Relaxed structures: P4/mmm K2PtCl4(001) on I-42d CuInSe2(110)

3 cells of K2PtCl4(001) on 3 of CuInSe2(110), with [100] along [1-11]; the film is strained by +1.9% and −4.1% in the plane and +1.0% along its normal. The learned potential PET-MAD placed the film on the substrate, for up to three pairs of terminations. DFT then relaxed up to 6 Å on each side of the interface, with the rest of the substrate held and the rest of the film rigid, and the same atoms of each slab alone.

The interface (60 Cl, 33 Cu, 33 In, 30 K, 15 Pt and 66 Se atoms), relaxed in r2SCAN+rVV10:
237
Lattice="7.1032 0 0 -0.067 20.0671 0 0 0 56" pbc="T T F"
Se 2.552 0.927 6.796
Se 0.162 7.616 6.796
Se 4.876 14.305 6.796
Se 4.715 4.078 6.963
Se 2.325 10.767 6.963
Se 7.038 17.456 6.963
Cu 2.667 3.074 7.684
In 5.195 6.515 7.668
Cu 0.277 9.763 7.684
In 2.805 13.204 7.668
Cu 4.99 16.452 7.684
In 0.415 19.893 7.668
Cu 3.309 0.126 8.905
Cu 0.919 6.815 8.905
Cu 5.632 13.504 8.905
Se 1.193 4.343 9.008
Se 5.906 11.032 9.008
Se 3.516 17.721 9.008
In 5.916 3.265 9.11
In 3.526 9.954 9.11
In 1.136 16.643 9.11
Se 5.732 0.689 9.241
Se 3.342 7.378 9.241
Se 0.952 14.067 9.241
Se 2.285 0.762 11.009
Se 6.998 7.451 11.009
Se 4.608 14.14 11.009
In 2.359 3.377 11.132
Cu 4.705 6.684 11.116
In -0.031 10.066 11.132
Cu 2.314 13.372 11.116
In 4.682 16.756 11.132
Cu 7.028 20.061 11.116
Se 4.801 4.273 11.267
Se 2.411 10.962 11.267
Se 0.021 17.651 11.267
Se 5.988 0.937 13.057
Se 3.598 7.626 13.057
Se 1.207 14.315 13.057
In 3.552 0 13.181
Cu 5.908 3.345 13.181
In 1.161 6.689 13.181
Cu 3.518 10.034 13.181
In 5.875 13.378 13.181
Cu 1.128 16.723 13.181
Se 1.099 4.08 13.304
Se 5.812 10.769 13.304
Se 3.422 17.458 13.304
Se 4.65 4.08 15.103
Se 2.26 10.769 15.103
Se 6.973 17.458 15.103
In 0 0 15.226
Cu 2.357 3.345 15.226
In 4.713 6.689 15.226
Cu -0.034 10.034 15.226
In 2.323 13.378 15.226
Cu 4.68 16.723 15.226
Se 2.436 0.937 15.35
Se 0.046 7.626 15.35
Se 4.759 14.315 15.35
Se 1.241 4.282 17.148
Se 5.954 10.971 17.148
Se 3.564 17.66 17.148
Cu 3.552 0 17.272
In 5.908 3.345 17.272
Cu 1.161 6.689 17.272
In 3.518 10.034 17.272
Cu 5.875 13.378 17.272
In 1.128 16.723 17.272
Se 5.845 0.735 17.395
Se 3.455 7.424 17.395
Se 1.065 14.113 17.395
Se 2.294 0.735 19.194
Se 7.007 7.424 19.194
Se 4.617 14.113 19.194
Cu 0 0 19.318
In 2.357 3.345 19.318
Cu 4.713 6.689 19.318
In -0.034 10.034 19.318
Cu 2.323 13.378 19.318
In 4.68 16.723 19.318
Se 4.793 4.282 19.441
Se 2.403 10.971 19.441
Se 0.012 17.66 19.441
Se 5.988 0.937 21.24
Se 3.598 7.626 21.24
Se 1.207 14.315 21.24
In 3.552 0 21.363
Cu 5.908 3.345 21.363
In 1.161 6.689 21.363
Cu 3.518 10.034 21.363
In 5.875 13.378 21.363
Cu 1.128 16.723 21.363
Se 1.099 4.08 21.487
Se 5.812 10.769 21.487
Se 3.422 17.458 21.487
Se 2.247 10.778 23.217
Se 6.939 17.478 23.237
Se 4.631 4.032 23.277
In 7.084 0.02 23.424
In 4.681 6.614 23.382
Cu -0.031 10.014 23.44
In 2.312 13.388 23.403
Cu 2.305 3.358 23.479
Se 0.005 7.604 23.534
Se 4.736 14.352 23.529
Cu 4.638 16.778 23.465
Se 2.419 0.936 23.554
In 3.676 9.989 25.24
Se 5.976 11.149 25.269
Se 1.222 4.337 25.396
In 1.089 16.774 25.402
Se 3.518 17.724 25.374
Se 5.731 0.749 25.549
In 5.893 3.376 25.485
Se 3.39 7.412 25.528
Se 1.007 14.15 25.543
Cu 0.965 6.784 25.634
Cu 5.631 13.585 25.618
Cu 3.276 0.085 25.672
In 0.439 9.569 26.569
Cu 2.916 13.239 26.621
Cu 0.372 19.899 26.776
Cu 5.074 6.473 26.887
Se 2.482 10.959 27.347
In 4.727 16.595 27.394
In 2.381 3.34 27.557
Se 0.003 17.648 27.565
Se 2.327 0.778 27.73
Se 4.835 4.247 27.663
Se 7.034 7.405 27.707
Se 4.761 14.066 27.759
K 5.397 0.532 29.166
K 1.015 13.656 29.173
K 4.863 9.578 29.268
Cl 1.113 4.795 29.409
Cl 3.687 17.827 29.555
Pt 2.254 3.24 30.666
Pt 1.954 16.72 30.676
Cl 0.546 18.559 30.681
Cl 0.302 2.002 30.944
Cl 3.991 4.741 30.891
Cl 2.965 11.479 30.957
Cl 6.768 11.482 30.977
Cl 3.356 14.912 30.97
Pt 1.326 9.855 31.114
Cl 2.983 8.262 31.168
Cl 6.809 8.206 31.29
Cl 3.542 1.486 31.487
Cl 0.218 15.484 31.515
K 1.597 6.3 32.908
K 4.973 16.663 33.015
K 5.313 3.226 33.125
K 4.992 9.902 33.129
K 1.554 13.186 33.093
K 1.479 19.98 33.1
Cl 3.229 1.575 35.142
Cl 7.015 1.567 35.14
Pt 1.568 3.187 35.144
Cl 3.226 4.804 35.146
Cl 7.012 4.801 35.148
Cl 3.206 8.264 35.142
Cl 6.992 8.256 35.14
Pt 1.545 9.876 35.144
Cl 3.204 11.493 35.146
Cl 6.989 11.49 35.148
Cl 6.97 14.945 35.14
Cl 3.184 14.953 35.142
Pt 1.523 16.565 35.144
Cl 3.181 18.182 35.146
Cl 6.967 18.179 35.148
K 5.121 3.186 37.189
K 1.558 6.531 37.189
K 5.098 9.875 37.189
K 1.536 13.22 37.189
K 5.076 16.564 37.189
K 1.514 19.909 37.189
Cl 3.229 1.575 39.233
Cl 7.015 1.567 39.23
Pt 1.568 3.187 39.235
Cl 3.226 4.804 39.236
Cl 7.012 4.801 39.238
Cl 3.206 8.264 39.233
Cl 6.992 8.256 39.23
Pt 1.545 9.876 39.235
Cl 3.204 11.493 39.236
Cl 6.989 11.49 39.238
Cl 6.97 14.945 39.23
Cl 3.184 14.953 39.233
Pt 1.523 16.565 39.235
Cl 3.181 18.182 39.236
Cl 6.967 18.179 39.238
K 5.121 3.186 41.28
K 1.558 6.531 41.28
K 5.098 9.875 41.28
K 1.536 13.22 41.28
K 5.076 16.564 41.28
K 1.514 19.909 41.28
Cl 3.229 1.575 43.324
Cl 7.015 1.567 43.321
Pt 1.568 3.187 43.325
Cl 3.226 4.804 43.327
Cl 7.012 4.801 43.329
Cl 3.206 8.264 43.324
Cl 6.992 8.256 43.321
Pt 1.545 9.876 43.325
Cl 3.204 11.493 43.327
Cl 6.989 11.49 43.329
Cl 6.97 14.945 43.321
Cl 3.184 14.953 43.324
Pt 1.523 16.565 43.325
Cl 3.181 18.182 43.327
Cl 6.967 18.179 43.329
K 1.559 6.534 45.34
K 1.537 13.223 45.34
K 1.514 19.912 45.34
K 5.122 3.189 45.42
K 5.099 9.878 45.42
K 5.077 16.567 45.42
Cl 3.24 1.59 47.406
Cl 7.013 1.58 47.405
Pt 1.573 3.189 47.388
Cl 3.233 4.798 47.413
Cl 7.003 4.785 47.42
Cl 3.218 8.279 47.406
Cl 6.991 8.269 47.405
Pt 1.55 9.879 47.388
Cl 3.211 11.486 47.413
Cl 6.98 11.474 47.42
Cl 3.196 14.968 47.406
Cl 6.968 14.958 47.405
Pt 1.528 16.567 47.388
Cl 3.188 18.176 47.413
Cl 6.958 18.163 47.42
K 1.557 6.54 49.206
K 1.535 13.229 49.206
K 1.513 19.918 49.206

The strained slab of P4/mmm K2PtCl4(001) alone (60 Cl, 30 K and 15 Pt atoms), relaxed in r2SCAN+rVV10:
105
Lattice="7.1032 0 0 -0.067 20.0671 0 0 0 33.6" pbc="T T F"
K 5.124 3.17 6.903
K 5.101 9.859 6.903
K 5.079 16.548 6.903
Cl 3.227 1.558 8.579
Cl 7.024 1.556 8.578
Pt 1.573 3.171 8.588
Cl 3.225 4.785 8.578
Cl 7.023 4.784 8.573
Cl 3.204 8.247 8.579
Cl 7.002 8.245 8.578
Pt 1.551 9.86 8.588
Cl 3.202 11.474 8.578
Cl 7.001 11.473 8.573
Cl 3.182 14.936 8.579
Cl 6.98 14.934 8.578
Pt 1.528 16.549 8.588
Cl 3.18 18.163 8.578
Cl 6.978 18.162 8.573
K 1.561 6.514 10.582
K 1.538 13.203 10.582
K 1.516 19.892 10.582
K 5.123 3.173 10.679
K 5.101 9.862 10.679
K 5.079 16.551 10.679
Cl 3.231 1.559 12.672
Cl 7.017 1.551 12.669
Pt 1.57 3.171 12.673
Cl 3.228 4.788 12.675
Cl 7.014 4.785 12.677
Cl 3.209 8.248 12.672
Cl 6.995 8.24 12.669
Pt 1.548 9.86 12.673
Cl 3.206 11.477 12.675
Cl 6.991 11.474 12.677
Cl 3.186 14.937 12.672
Cl 6.972 14.929 12.669
Pt 1.525 16.549 12.673
Cl 3.184 18.166 12.675
Cl 6.969 18.163 12.677
K 5.123 3.17 14.719
K 1.561 6.514 14.719
K 5.101 9.859 14.719
K 1.538 13.204 14.719
K 5.078 16.548 14.719
K 1.516 19.892 14.719
Cl 3.231 1.559 16.763
Cl 7.017 1.551 16.76
Pt 1.57 3.171 16.764
Cl 3.228 4.788 16.766
Cl 7.014 4.785 16.768
Cl 3.209 8.248 16.763
Cl 6.995 8.24 16.76
Pt 1.548 9.86 16.764
Cl 3.206 11.477 16.766
Cl 6.991 11.474 16.768
Cl 3.186 14.937 16.763
Cl 6.972 14.929 16.76
Pt 1.525 16.549 16.764
Cl 3.184 18.166 16.766
Cl 6.969 18.163 16.768
K 5.123 3.17 18.81
K 1.561 6.514 18.809
K 5.101 9.859 18.81
K 1.538 13.204 18.809
K 5.078 16.548 18.81
K 1.516 19.892 18.809
Cl 3.231 1.559 20.853
Cl 7.017 1.551 20.851
Pt 1.57 3.171 20.855
Cl 3.228 4.788 20.857
Cl 7.014 4.785 20.859
Cl 3.209 8.248 20.853
Cl 6.995 8.24 20.851
Pt 1.548 9.86 20.855
Cl 3.206 11.477 20.857
Cl 6.991 11.474 20.859
Cl 3.186 14.937 20.853
Cl 6.972 14.929 20.851
Pt 1.525 16.549 20.855
Cl 3.184 18.166 20.857
Cl 6.969 18.163 20.859
K 1.561 6.518 22.869
K 1.539 13.207 22.869
K 1.517 19.896 22.869
K 5.124 3.172 22.95
K 5.102 9.861 22.95
K 5.079 16.55 22.95
Cl 3.243 1.574 24.936
Cl 7.015 1.564 24.934
Pt 1.575 3.173 24.917
Cl 3.235 4.781 24.942
Cl 7.005 4.769 24.95
Cl 3.22 8.263 24.936
Cl 6.993 8.253 24.934
Pt 1.552 9.862 24.917
Cl 3.213 11.47 24.942
Cl 6.982 11.458 24.95
Cl 6.971 14.942 24.934
Cl 3.198 14.952 24.936
Pt 1.53 16.551 24.917
Cl 6.96 18.147 24.95
Cl 3.191 18.159 24.942
K 1.56 6.523 26.736
K 1.537 13.212 26.736
K 1.515 19.901 26.736
